Relaxed structures from a DFT study of H2 adsorbed on Ir(111) precovered with 3.1 acac per nm²

They can include metastable forms and reference structures, such as a clean host or a free molecule. Learned potentials proposed many of the starting structures, and made any amorphous part.

A slab (C25H37Ir150O10), relaxed in rev-vdW-DF2 with the first 100 atoms held:
222
Lattice="13.643 0 0 -6.8215 11.8152 0 0 0 30" pbc="T T F"
Ir 1.364 0.788 6
Ir 4.093 0.788 6
Ir 6.821 0.788 6
Ir 9.55 0.788 6
Ir 12.279 0.788 6
Ir 0 3.151 6
Ir 2.729 3.151 6
Ir 5.457 3.151 6
Ir 8.186 3.151 6
Ir 10.914 3.151 6
Ir -1.364 5.514 6
Ir 1.364 5.514 6
Ir 4.093 5.514 6
Ir 6.822 5.514 6
Ir 9.55 5.514 6
Ir -2.729 7.877 6
Ir 0 7.877 6
Ir 2.729 7.877 6
Ir 5.457 7.877 6
Ir 8.186 7.877 6
Ir -4.093 10.24 6
Ir -1.364 10.24 6
Ir 1.364 10.24 6
Ir 4.093 10.24 6
Ir 6.822 10.24 6
Ir 0 0 8.228
Ir 2.729 0 8.228
Ir 5.457 0 8.228
Ir 8.186 0 8.228
Ir 10.914 0 8.228
Ir -1.364 2.363 8.228
Ir 1.364 2.363 8.228
Ir 4.093 2.363 8.228
Ir 6.822 2.363 8.228
Ir 9.55 2.363 8.228
Ir -2.729 4.726 8.228
Ir 0 4.726 8.228
Ir 2.729 4.726 8.228
Ir 5.457 4.726 8.228
Ir 8.186 4.726 8.228
Ir -4.093 7.089 8.228
Ir -1.364 7.089 8.228
Ir 1.364 7.089 8.228
Ir 4.093 7.089 8.228
Ir 6.821 7.089 8.228
Ir -5.457 9.452 8.228
Ir -2.729 9.452 8.228
Ir 0 9.452 8.228
Ir 2.729 9.452 8.228
Ir 5.457 9.452 8.228
Ir 0 1.575 10.456
Ir 2.729 1.575 10.456
Ir 5.457 1.575 10.456
Ir 8.186 1.575 10.456
Ir 10.914 1.575 10.456
Ir -1.364 3.938 10.456
Ir 1.364 3.938 10.456
Ir 4.093 3.938 10.456
Ir 6.822 3.938 10.456
Ir 9.55 3.938 10.456
Ir -2.729 6.301 10.456
Ir 0 6.301 10.456
Ir 2.729 6.301 10.456
Ir 5.457 6.301 10.456
Ir 8.186 6.301 10.456
Ir -4.093 8.665 10.456
Ir -1.364 8.665 10.456
Ir 1.364 8.665 10.456
Ir 4.093 8.665 10.456
Ir 6.821 8.665 10.456
Ir -5.457 11.027 10.456
Ir -2.729 11.027 10.456
Ir 0 11.027 10.456
Ir 2.729 11.027 10.456
Ir 5.457 11.027 10.456
Ir 1.364 0.788 12.684
Ir 4.093 0.788 12.684
Ir 6.821 0.788 12.684
Ir 9.55 0.788 12.684
Ir 12.279 0.788 12.684
Ir 0 3.151 12.684
Ir 2.729 3.151 12.684
Ir 5.457 3.151 12.684
Ir 8.186 3.151 12.684
Ir 10.914 3.151 12.684
Ir -1.364 5.514 12.684
Ir 1.364 5.514 12.684
Ir 4.093 5.514 12.684
Ir 6.822 5.514 12.684
Ir 9.55 5.514 12.684
Ir -2.729 7.877 12.684
Ir 0 7.877 12.684
Ir 2.729 7.877 12.684
Ir 5.457 7.877 12.684
Ir 8.186 7.877 12.684
Ir -4.093 10.24 12.684
Ir -1.364 10.24 12.684
Ir 1.364 10.24 12.684
Ir 4.093 10.24 12.684
Ir 6.822 10.24 12.684
Ir 0 0.02 14.895
Ir 2.738 0.012 14.897
Ir 5.451 0.006 14.923
Ir 8.173 0 14.905
Ir 9.524 2.349 14.89
Ir -1.365 2.376 14.903
Ir 1.359 2.374 14.924
Ir 4.096 2.359 14.905
Ir 6.823 2.36 14.907
Ir -0.003 4.724 14.904
Ir 2.722 4.727 14.889
Ir 5.475 4.742 14.917
Ir 8.198 4.735 14.912
Ir 10.911 4.727 14.919
Ir -1.387 7.087 14.928
Ir 1.363 7.121 14.911
Ir 4.107 7.103 14.909
Ir 6.831 7.083 14.936
Ir 9.549 7.085 14.903
Ir -0.022 9.44 14.937
Ir 5.454 9.441 14.902
Ir 8.171 9.444 14.896
Ir -2.732 9.465 14.917
Ir 2.721 9.463 14.948
Ir 4.069 11.813 14.889
Ir 10.924 1.559 17.032
Ir 2.724 6.283 17.045
Ir -5.478 11.021 17.035
Ir 5.478 11.053 17.041
Ir 0.003 1.548 17.129
Ir 2.733 1.584 17.134
Ir 5.457 1.58 17.085
Ir -1.344 3.921 17.142
Ir 6.835 3.938 17.101
Ir 9.561 3.888 17.088
Ir 1.406 3.955 17.108
Ir 4.1 3.973 17.052
Ir -2.706 6.227 17.105
Ir 0.029 6.317 17.054
Ir 5.496 6.267 17.138
Ir -1.398 8.637 17.131
Ir 1.359 8.649 17.141
Ir 4.105 8.646 17.144
Ir -4.109 8.692 17.09
Ir 6.837 8.669 17.099
Ir -2.733 11.041 17.11
Ir -0.007 11.012 17.095
Ir 2.792 11.055 17.101
Ir 8.252 6.317 17.221
Ir 8.191 1.506 17.317
H 7.455 2.792 18.313
H 9.597 3.813 18.686
O -3.134 6.141 19.089
C -4.119 8.278 19.13
C 0.314 11.187 19.15
O 2.679 11.496 19.107
C 8.315 0.395 19.201
O 5.306 1.758 19.247
C 9.264 6.749 19.154
O -0.241 1.619 19.291
C 2.91 1.553 19.299
C -1.19 3.832 19.292
O 1.195 4.215 19.281
O 5.198 6.314 19.289
C 4.255 8.534 19.287
O -1.711 8.649 19.252
O 1.2 8.922 19.256
O 6.635 8.918 19.253
O -3.046 11.12 19.285
C 0.022 4.652 19.529
C 4.182 2.241 19.585
H -4.938 8.802 19.638
C 5.47 9.333 19.559
H -0.573 11.608 19.647
C 2.931 0.146 19.712
H 2.063 2.095 19.727
H -2.073 4.323 19.72
H 3.384 9.016 19.741
C -1.003 2.473 19.814
C 4.432 7.165 19.802
C -2.828 8.56 19.814
C 0.725 9.933 19.827
H 0.644 6.647 20.07
H 8.257 5.133 20.17
H -1.124 6.343 20.2
H 6.124 11.274 20.18
H 9.076 2.122 20.257
H 5.043 4.057 20.324
C -0.126 5.911 20.339
C 8.43 6.21 20.304
H 4.354 10.992 20.341
C 8.318 1.339 20.395
H 3.239 3.991 20.396
H 7.46 6.722 20.351
C 5.351 10.541 20.436
H 7.337 1.818 20.506
C 4.169 3.42 20.511
H -5.231 10.546 20.633
H 11.068 1.485 20.84
H 2.735 6.379 20.798
C -4.799 11.536 20.833
H 1.22 0.45 20.986
C 11.952 2.092 21.095
C 3.719 6.797 21.073
H 8.554 0.779 21.322
H 8.967 6.363 21.26
C -2.814 8.627 21.32
C 0.695 9.875 21.331
H -0.004 5.637 21.408
H 5.5 10.216 21.486
H 4.214 3.039 21.55
H 4.276 6.025 21.619
H 12.612 1.465 21.712
H 11.618 2.971 21.66
H -2.434 7.663 21.701
H 3.546 7.676 21.709
H -3.818 8.787 21.729
H 0.557 8.842 21.678
H -2.134 9.418 21.661
H 1.673 10.237 21.697
H -0.078 10.534 21.747
H -4.2 11.469 21.759

A slab (C25H37Ir150O10), relaxed in rev-vdW-DF2 with the first 100 atoms held:
222
Lattice="13.643 0 0 -6.8215 11.8152 0 0 0 30" pbc="T T F"
Ir 1.364 0.788 6
Ir 4.093 0.788 6
Ir 6.821 0.788 6
Ir 9.55 0.788 6
Ir 12.279 0.788 6
Ir 0 3.151 6
Ir 2.729 3.151 6
Ir 5.457 3.151 6
Ir 8.186 3.151 6
Ir 10.914 3.151 6
Ir -1.364 5.514 6
Ir 1.364 5.514 6
Ir 4.093 5.514 6
Ir 6.822 5.514 6
Ir 9.55 5.514 6
Ir -2.729 7.877 6
Ir 0 7.877 6
Ir 2.729 7.877 6
Ir 5.457 7.877 6
Ir 8.186 7.877 6
Ir -4.093 10.24 6
Ir -1.364 10.24 6
Ir 1.364 10.24 6
Ir 4.093 10.24 6
Ir 6.822 10.24 6
Ir 0 0 8.228
Ir 2.729 0 8.228
Ir 5.457 0 8.228
Ir 8.186 0 8.228
Ir 10.914 0 8.228
Ir -1.364 2.363 8.228
Ir 1.364 2.363 8.228
Ir 4.093 2.363 8.228
Ir 6.822 2.363 8.228
Ir 9.55 2.363 8.228
Ir -2.729 4.726 8.228
Ir 0 4.726 8.228
Ir 2.729 4.726 8.228
Ir 5.457 4.726 8.228
Ir 8.186 4.726 8.228
Ir -4.093 7.089 8.228
Ir -1.364 7.089 8.228
Ir 1.364 7.089 8.228
Ir 4.093 7.089 8.228
Ir 6.821 7.089 8.228
Ir -5.457 9.452 8.228
Ir -2.729 9.452 8.228
Ir 0 9.452 8.228
Ir 2.729 9.452 8.228
Ir 5.457 9.452 8.228
Ir 0 1.575 10.456
Ir 2.729 1.575 10.456
Ir 5.457 1.575 10.456
Ir 8.186 1.575 10.456
Ir 10.914 1.575 10.456
Ir -1.364 3.938 10.456
Ir 1.364 3.938 10.456
Ir 4.093 3.938 10.456
Ir 6.822 3.938 10.456
Ir 9.55 3.938 10.456
Ir -2.729 6.301 10.456
Ir 0 6.301 10.456
Ir 2.729 6.301 10.456
Ir 5.457 6.301 10.456
Ir 8.186 6.301 10.456
Ir -4.093 8.665 10.456
Ir -1.364 8.665 10.456
Ir 1.364 8.665 10.456
Ir 4.093 8.665 10.456
Ir 6.821 8.665 10.456
Ir -5.457 11.027 10.456
Ir -2.729 11.027 10.456
Ir 0 11.027 10.456
Ir 2.729 11.027 10.456
Ir 5.457 11.027 10.456
Ir 1.364 0.788 12.684
Ir 4.093 0.788 12.684
Ir 6.821 0.788 12.684
Ir 9.55 0.788 12.684
Ir 12.279 0.788 12.684
Ir 0 3.151 12.684
Ir 2.729 3.151 12.684
Ir 5.457 3.151 12.684
Ir 8.186 3.151 12.684
Ir 10.914 3.151 12.684
Ir -1.364 5.514 12.684
Ir 1.364 5.514 12.684
Ir 4.093 5.514 12.684
Ir 6.822 5.514 12.684
Ir 9.55 5.514 12.684
Ir -2.729 7.877 12.684
Ir 0 7.877 12.684
Ir 2.729 7.877 12.684
Ir 5.457 7.877 12.684
Ir 8.186 7.877 12.684
Ir -4.093 10.24 12.684
Ir -1.364 10.24 12.684
Ir 1.364 10.24 12.684
Ir 4.093 10.24 12.684
Ir 6.822 10.24 12.684
Ir 5.461 0.019 14.895
Ir 8.195 0.01 14.903
Ir 10.903 0.007 14.924
Ir 1.344 2.354 14.882
Ir 4.097 2.372 14.906
Ir 6.817 2.374 14.929
Ir 9.551 2.357 14.906
Ir 12.274 2.354 14.905
Ir -2.72 4.743 14.912
Ir 0.009 4.738 14.893
Ir 2.73 4.726 14.91
Ir 5.454 4.723 14.907
Ir 8.178 4.726 14.893
Ir -4.084 7.103 14.909
Ir -1.361 7.088 14.929
Ir 1.361 7.088 14.896
Ir 4.068 7.088 14.927
Ir 6.818 7.125 14.914
Ir -2.733 9.441 14.906
Ir -0.015 9.444 14.9
Ir 5.429 9.441 14.94
Ir 2.721 9.466 14.921
Ir 8.174 9.463 14.946
Ir -4.113 11.807 14.886
Ir 6.809 11.81 14.899
Ir 2.726 1.574 17.033
Ir 8.175 6.283 17.049
Ir -0.02 11.015 17.041
Ir -2.708 11.056 17.039
Ir 5.463 1.545 17.129
Ir 8.194 1.581 17.139
Ir 10.939 1.605 17.098
Ir -1.328 3.927 17.072
Ir 1.346 3.883 17.054
Ir 6.859 3.955 17.117
Ir 9.559 3.974 17.053
Ir 2.746 6.216 17.092
Ir -2.692 6.263 17.136
Ir 5.48 6.319 17.052
Ir 4.053 8.63 17.135
Ir -4.089 8.65 17.139
Ir -1.354 8.661 17.103
Ir 1.344 8.68 17.097
Ir 6.809 8.659 17.148
Ir 2.726 11.039 17.112
Ir 5.449 11.025 17.089
Ir -5.388 11.053 17.1
Ir 0.011 1.533 17.233
Ir 4.102 3.912 17.156
Ir 0.053 6.295 17.206
C 0.133 0.469 19.15
O 2.243 6.02 19.063
C 1.025 6.684 19.136
C 1.328 8.212 19.13
C 5.782 11.254 19.135
O -5.501 11.566 19.089
O 10.781 1.822 19.23
O 5.228 1.575 19.285
C 8.387 1.557 19.297
C 4.23 3.761 19.305
O 6.611 4.191 19.298
O -3.021 6.306 19.289
C -3.947 8.532 19.308
O 3.732 8.6 19.255
O -1.559 8.864 19.262
O 6.643 8.978 19.266
O 2.442 11.123 19.28
C 5.426 4.606 19.536
C 9.654 2.232 19.641
H 0.514 8.737 19.645
C -2.716 9.285 19.578
H 4.898 11.679 19.633
C 8.411 0.143 19.703
H 7.536 2.085 19.734
H 3.338 4.23 19.741
C -3.894 7.121 19.704
H -4.813 9.041 19.736
C 4.454 2.407 19.823
C 2.618 8.486 19.818
C 6.189 10.004 19.826
H 5.97 6.643 20.014
H 0.931 2.221 20.125
H 0.015 5.077 20.152
H 4.222 6.254 20.202
H -2.037 11.225 20.171
C 0.134 1.481 20.285
H -0.828 2.007 20.33
H 8.173 5.819 20.311
C 5.244 5.877 20.318
C 0.171 6.16 20.275
H -0.807 6.657 20.29
H -3.809 10.971 20.342
H 10.365 4.096 20.415
C -2.819 10.506 20.44
H 0.247 10.532 20.599
C 9.66 3.299 20.694
C 8.784 6.627 20.746
H 8.657 3.712 20.849
C 0.676 11.52 20.815
H 2.869 1.471 20.875
H 6.694 0.43 20.977
C 3.799 2.015 21.117
H 8.128 7.426 21.109
H 0.68 6.335 21.243
H 0.313 0.969 21.253
C 2.63 8.525 21.323
C 6.152 9.972 21.329
H 5.414 5.635 21.387
H -2.672 10.194 21.493
H 10.011 2.846 21.64
H 9.353 6.197 21.587
H 4.444 1.331 21.685
H 3.535 2.89 21.723
H 2.853 7.507 21.685
H 1.655 8.819 21.728
H 6.063 8.941 21.698
H 3.417 9.197 21.688
H 7.104 10.396 21.696
H 5.341 10.598 21.723
H 1.275 11.439 21.741
H 2.34 5.023 22.563
H 2.726 5.014 23.208

A slab (C25H37Ir150O10), relaxed in rev-vdW-DF2 with the first 100 atoms held:
222
Lattice="13.643 0 0 -6.8215 11.8152 0 0 0 30" pbc="T T F"
Ir 1.364 0.788 6
Ir 4.093 0.788 6
Ir 6.821 0.788 6
Ir 9.55 0.788 6
Ir 12.279 0.788 6
Ir 0 3.151 6
Ir 2.729 3.151 6
Ir 5.457 3.151 6
Ir 8.186 3.151 6
Ir 10.914 3.151 6
Ir -1.364 5.514 6
Ir 1.364 5.514 6
Ir 4.093 5.514 6
Ir 6.822 5.514 6
Ir 9.55 5.514 6
Ir -2.729 7.877 6
Ir 0 7.877 6
Ir 2.729 7.877 6
Ir 5.457 7.877 6
Ir 8.186 7.877 6
Ir -4.093 10.24 6
Ir -1.364 10.24 6
Ir 1.364 10.24 6
Ir 4.093 10.24 6
Ir 6.822 10.24 6
Ir 0 0 8.228
Ir 2.729 0 8.228
Ir 5.457 0 8.228
Ir 8.186 0 8.228
Ir 10.914 0 8.228
Ir -1.364 2.363 8.228
Ir 1.364 2.363 8.228
Ir 4.093 2.363 8.228
Ir 6.822 2.363 8.228
Ir 9.55 2.363 8.228
Ir -2.729 4.726 8.228
Ir 0 4.726 8.228
Ir 2.729 4.726 8.228
Ir 5.457 4.726 8.228
Ir 8.186 4.726 8.228
Ir -4.093 7.089 8.228
Ir -1.364 7.089 8.228
Ir 1.364 7.089 8.228
Ir 4.093 7.089 8.228
Ir 6.821 7.089 8.228
Ir -5.457 9.452 8.228
Ir -2.729 9.452 8.228
Ir 0 9.452 8.228
Ir 2.729 9.452 8.228
Ir 5.457 9.452 8.228
Ir 0 1.575 10.456
Ir 2.729 1.575 10.456
Ir 5.457 1.575 10.456
Ir 8.186 1.575 10.456
Ir 10.914 1.575 10.456
Ir -1.364 3.938 10.456
Ir 1.364 3.938 10.456
Ir 4.093 3.938 10.456
Ir 6.822 3.938 10.456
Ir 9.55 3.938 10.456
Ir -2.729 6.301 10.456
Ir 0 6.301 10.456
Ir 2.729 6.301 10.456
Ir 5.457 6.301 10.456
Ir 8.186 6.301 10.456
Ir -4.093 8.665 10.456
Ir -1.364 8.665 10.456
Ir 1.364 8.665 10.456
Ir 4.093 8.665 10.456
Ir 6.821 8.665 10.456
Ir -5.457 11.027 10.456
Ir -2.729 11.027 10.456
Ir 0 11.027 10.456
Ir 2.729 11.027 10.456
Ir 5.457 11.027 10.456
Ir 1.364 0.788 12.684
Ir 4.093 0.788 12.684
Ir 6.821 0.788 12.684
Ir 9.55 0.788 12.684
Ir 12.279 0.788 12.684
Ir 0 3.151 12.684
Ir 2.729 3.151 12.684
Ir 5.457 3.151 12.684
Ir 8.186 3.151 12.684
Ir 10.914 3.151 12.684
Ir -1.364 5.514 12.684
Ir 1.364 5.514 12.684
Ir 4.093 5.514 12.684
Ir 6.822 5.514 12.684
Ir 9.55 5.514 12.684
Ir -2.729 7.877 12.684
Ir 0 7.877 12.684
Ir 2.729 7.877 12.684
Ir 5.457 7.877 12.684
Ir 8.186 7.877 12.684
Ir -4.093 10.24 12.684
Ir -1.364 10.24 12.684
Ir 1.364 10.24 12.684
Ir 4.093 10.24 12.684
Ir 6.822 10.24 12.684
Ir -0.004 0.019 14.893
Ir 2.735 0.007 14.883
Ir 5.453 0.014 14.932
Ir 8.175 0.001 14.902
Ir -1.364 2.378 14.902
Ir 1.353 2.384 14.912
Ir 4.093 2.369 14.898
Ir 6.819 2.365 14.903
Ir 9.525 2.351 14.89
Ir -2.73 4.732 14.919
Ir 0 4.728 14.906
Ir 2.736 4.721 14.908
Ir 5.457 4.733 14.944
Ir 8.197 4.736 14.912
Ir -4.094 7.091 14.907
Ir -1.386 7.093 14.931
Ir 1.367 7.119 14.921
Ir 4.105 7.093 14.912
Ir 6.828 7.077 14.942
Ir -0.022 9.443 14.937
Ir 5.454 9.438 14.9
Ir 8.17 9.443 14.892
Ir -2.73 9.481 14.929
Ir 2.721 9.463 14.944
Ir 4.071 11.813 14.886
Ir 10.93 1.562 17.031
Ir -5.478 11.019 17.024
Ir 5.476 11.05 17.046
Ir 0 1.55 17.126
Ir 2.702 1.569 17.07
Ir 5.493 1.59 17.069
Ir -1.343 3.922 17.145
Ir 9.571 3.897 17.089
Ir 1.399 3.962 17.099
Ir 6.859 3.962 17.091
Ir -2.703 6.237 17.11
Ir 0.023 6.323 17.058
Ir 2.737 6.275 17.055
Ir -1.397 8.649 17.134
Ir 1.363 8.646 17.149
Ir 4.103 8.649 17.129
Ir -4.107 8.704 17.094
Ir 6.839 8.667 17.094
Ir -0.002 11.013 17.092
Ir -2.744 11.064 17.126
Ir 2.794 11.056 17.097
Ir 4.1 3.887 17.238
Ir 5.482 6.265 17.153
Ir 8.259 6.325 17.228
Ir 8.207 1.512 17.295
H 7.555 2.811 18.29
H 9.637 3.841 18.686
C 2.98 1.791 19.128
O 5.359 1.945 19.059
O -3.134 6.168 19.096
C -4.117 8.309 19.139
C 0.319 11.219 19.145
O 2.69 11.506 19.099
C 8.332 0.414 19.19
C 4.227 2.711 19.164
C 9.263 6.776 19.159
O 6.672 8.973 19.222
O -0.199 1.635 19.294
C -1.177 3.841 19.282
O 1.196 4.279 19.252
O 5.203 6.416 19.3
C 4.288 8.649 19.257
O -1.713 8.693 19.261
O 1.2 8.951 19.267
O -3.024 11.321 19.278
C 0.019 4.693 19.522
C 5.521 9.433 19.525
H 2.136 2.312 19.596
H -4.929 8.848 19.647
H -0.56 11.664 19.637
H -2.065 4.308 19.728
H 3.427 9.15 19.712
C 3.188 0.488 19.78
C -0.926 2.5 19.84
C 4.473 7.294 19.817
C -2.826 8.577 19.824
C 0.721 9.964 19.831
H 0.632 6.673 20.113
H 9.118 2.13 20.24
H 8.251 5.158 20.168
H -1.137 6.358 20.233
H 5.172 4.284 20.287
C 8.423 6.235 20.303
H 7.454 6.747 20.347
H 4.51 11.165 20.292
H 6.312 11.267 20.283
C 8.339 1.366 20.377
C 4.291 3.634 20.362
H 3.382 4.247 20.421
C -0.136 5.928 20.364
C 5.448 10.612 20.445
H 7.366 1.867 20.467
H 2.759 6.746 20.933
H 11.109 1.804 21.036
H 1.518 0.326 21.068
C 3.816 6.995 21.134
C 2.618 0.314 21.159
C 12.135 2.183 21.188
H 8.55 0.81 21.311
H 4.377 3.025 21.285
H 8.955 6.385 21.264
C -2.82 8.61 21.329
C 0.683 9.917 21.334
H -0.016 5.631 21.427
H 5.466 10.236 21.489
H 4.289 6.14 21.628
H -3.885 11.185 21.615
H 12.715 1.401 21.694
H -2.58 7.593 21.685
H -3.805 8.88 21.729
H 0.558 8.886 21.689
H -2.048 9.293 21.704
H 1.654 10.296 21.702
H -0.1 10.57 21.74
H 2.894 1.166 21.8
H -1.579 3.082 21.816
H 3.823 7.879 21.788

A slab (C25H37Ir150O10), relaxed in rev-vdW-DF2 with the first 100 atoms held:
222
Lattice="13.643 0 0 -6.8215 11.8152 0 0 0 30" pbc="T T F"
Ir 1.364 0.788 6
Ir 4.093 0.788 6
Ir 6.822 0.788 6
Ir 9.55 0.788 6
Ir 12.279 0.788 6
Ir 0 3.151 6
Ir 2.729 3.151 6
Ir 5.457 3.151 6
Ir 8.186 3.151 6
Ir 10.914 3.151 6
Ir -1.364 5.514 6
Ir 1.364 5.514 6
Ir 4.093 5.514 6
Ir 6.822 5.514 6
Ir 9.55 5.514 6
Ir -2.729 7.877 6
Ir 0 7.877 6
Ir 2.729 7.877 6
Ir 5.457 7.877 6
Ir 8.186 7.877 6
Ir -4.093 10.24 6
Ir -1.364 10.24 6
Ir 1.364 10.24 6
Ir 4.093 10.24 6
Ir 6.822 10.24 6
Ir 0 0 8.228
Ir 2.729 0 8.228
Ir 5.457 0 8.228
Ir 8.186 0 8.228
Ir 10.914 0 8.228
Ir -1.364 2.363 8.228
Ir 1.364 2.363 8.228
Ir 4.093 2.363 8.228
Ir 6.822 2.363 8.228
Ir 9.55 2.363 8.228
Ir -2.729 4.726 8.228
Ir 0 4.726 8.228
Ir 2.729 4.726 8.228
Ir 5.457 4.726 8.228
Ir 8.186 4.726 8.228
Ir -4.093 7.089 8.228
Ir -1.364 7.089 8.228
Ir 1.364 7.089 8.228
Ir 4.093 7.089 8.228
Ir 6.822 7.089 8.228
Ir -5.457 9.452 8.228
Ir -2.729 9.452 8.228
Ir 0 9.452 8.228
Ir 2.729 9.452 8.228
Ir 5.457 9.452 8.228
Ir 0 1.575 10.456
Ir 2.729 1.575 10.456
Ir 5.457 1.575 10.456
Ir 8.186 1.575 10.456
Ir 10.914 1.575 10.456
Ir -1.364 3.938 10.456
Ir 1.364 3.938 10.456
Ir 4.093 3.938 10.456
Ir 6.822 3.938 10.456
Ir 9.55 3.938 10.456
Ir -2.729 6.301 10.456
Ir 0 6.301 10.456
Ir 2.729 6.301 10.456
Ir 5.457 6.301 10.456
Ir 8.186 6.301 10.456
Ir -4.093 8.664 10.456
Ir -1.364 8.664 10.456
Ir 1.364 8.664 10.456
Ir 4.093 8.664 10.456
Ir 6.822 8.664 10.456
Ir -5.457 11.028 10.456
Ir -2.729 11.028 10.456
Ir 0 11.028 10.456
Ir 2.729 11.028 10.456
Ir 5.457 11.028 10.456
Ir 1.364 0.788 12.684
Ir 4.093 0.788 12.684
Ir 6.822 0.788 12.684
Ir 9.55 0.788 12.684
Ir 12.279 0.788 12.684
Ir 0 3.151 12.684
Ir 2.729 3.151 12.684
Ir 5.457 3.151 12.684
Ir 8.186 3.151 12.684
Ir 10.914 3.151 12.684
Ir -1.364 5.514 12.684
Ir 1.364 5.514 12.684
Ir 4.093 5.514 12.684
Ir 6.822 5.514 12.684
Ir 9.55 5.514 12.684
Ir -2.729 7.877 12.684
Ir 0 7.877 12.684
Ir 2.729 7.877 12.684
Ir 5.457 7.877 12.684
Ir 8.186 7.877 12.684
Ir -4.093 10.24 12.684
Ir -1.364 10.24 12.684
Ir 1.364 10.24 12.684
Ir 4.093 10.24 12.684
Ir 6.822 10.24 12.684
Ir 5.46 0.019 14.896
Ir 8.196 0.011 14.903
Ir 10.903 0.007 14.925
Ir 1.343 2.354 14.883
Ir 4.096 2.372 14.906
Ir 6.817 2.374 14.928
Ir 9.551 2.358 14.908
Ir 12.274 2.355 14.905
Ir -2.72 4.744 14.914
Ir 0.008 4.739 14.894
Ir 2.729 4.727 14.91
Ir 5.454 4.724 14.906
Ir 8.178 4.726 14.893
Ir -4.084 7.103 14.91
Ir -1.362 7.088 14.931
Ir 1.36 7.088 14.897
Ir 4.068 7.088 14.927
Ir 6.818 7.124 14.915
Ir -2.732 9.442 14.905
Ir -0.015 9.445 14.899
Ir 5.43 9.44 14.94
Ir 2.722 9.466 14.921
Ir 8.175 9.463 14.947
Ir -4.113 11.807 14.886
Ir 6.809 11.809 14.9
Ir 2.726 1.574 17.033
Ir 8.177 6.283 17.049
Ir -0.02 11.016 17.04
Ir -2.709 11.055 17.041
Ir 5.462 1.546 17.13
Ir 8.192 1.58 17.136
Ir 10.941 1.604 17.097
Ir -1.327 3.928 17.072
Ir 1.345 3.883 17.055
Ir 6.859 3.955 17.114
Ir 9.56 3.974 17.056
Ir 2.745 6.216 17.093
Ir -2.696 6.266 17.143
Ir 5.48 6.318 17.053
Ir -4.087 8.649 17.141
Ir 4.055 8.63 17.135
Ir -1.351 8.663 17.101
Ir 1.345 8.68 17.097
Ir 6.811 8.657 17.148
Ir 2.726 11.039 17.114
Ir 5.45 11.024 17.09
Ir -5.388 11.054 17.1
Ir 0.01 1.533 17.234
Ir 4.103 3.913 17.154
Ir 0.053 6.296 17.208
O 2.246 6.023 19.065
C 1.028 6.687 19.137
C 1.33 8.215 19.13
C 5.782 11.248 19.136
O -5.503 11.566 19.089
C 0.129 0.466 19.151
O 10.77 1.804 19.237
C 8.375 1.544 19.296
O 5.228 1.586 19.288
C 4.238 3.779 19.302
O 6.62 4.204 19.291
O -3.016 6.316 19.294
C -3.942 8.542 19.294
O 3.734 8.6 19.255
O -1.556 8.893 19.258
O 6.649 8.973 19.266
O 2.438 11.116 19.282
C 5.437 4.621 19.534
C 9.636 2.248 19.596
H 0.516 8.741 19.645
C -2.717 9.318 19.563
H 4.896 11.669 19.635
C 8.411 0.137 19.712
H 7.522 2.074 19.729
H 3.348 4.249 19.739
H -4.809 9.04 19.736
C 4.462 2.425 19.826
C -3.821 7.157 19.772
C 2.62 8.488 19.818
C 6.196 9.999 19.826
H 6.005 6.645 20.04
H 0.922 2.222 20.124
H 0.007 5.084 20.153
H 4.25 6.282 20.202
H -2.035 11.249 20.18
C 0.128 1.479 20.285
H -0.836 2.001 20.331
C 5.264 5.886 20.328
C 0.176 6.165 20.28
H -0.795 6.674 20.305
H -3.813 11.007 20.314
H 10.439 4.079 20.366
C -2.828 10.535 20.428
H 8.647 3.918 20.509
C 9.607 3.391 20.564
H 8.141 6.151 20.584
H 0.237 10.537 20.609
C 0.689 11.513 20.834
H 2.865 1.532 20.895
H 6.723 0.436 21.023
C 8.998 6.738 20.958
C 3.814 2.045 21.127
H 0.693 6.33 21.245
H 0.31 0.969 21.253
C 2.633 8.527 21.323
C 6.166 9.966 21.33
H 5.413 5.631 21.398
H 8.612 7.6 21.516
H -2.705 10.215 21.483
H 9.719 2.978 21.587
H 9.587 6.084 21.615
H 4.445 1.339 21.683
H 3.584 2.925 21.74
H 2.869 7.511 21.685
H 1.655 8.808 21.73
H 6.102 8.934 21.698
H 3.413 9.207 21.687
H 7.109 10.413 21.692
H 5.343 10.575 21.727
H 1.301 11.404 21.748
H 2.354 5.036 22.589
H 2.743 5.038 23.232
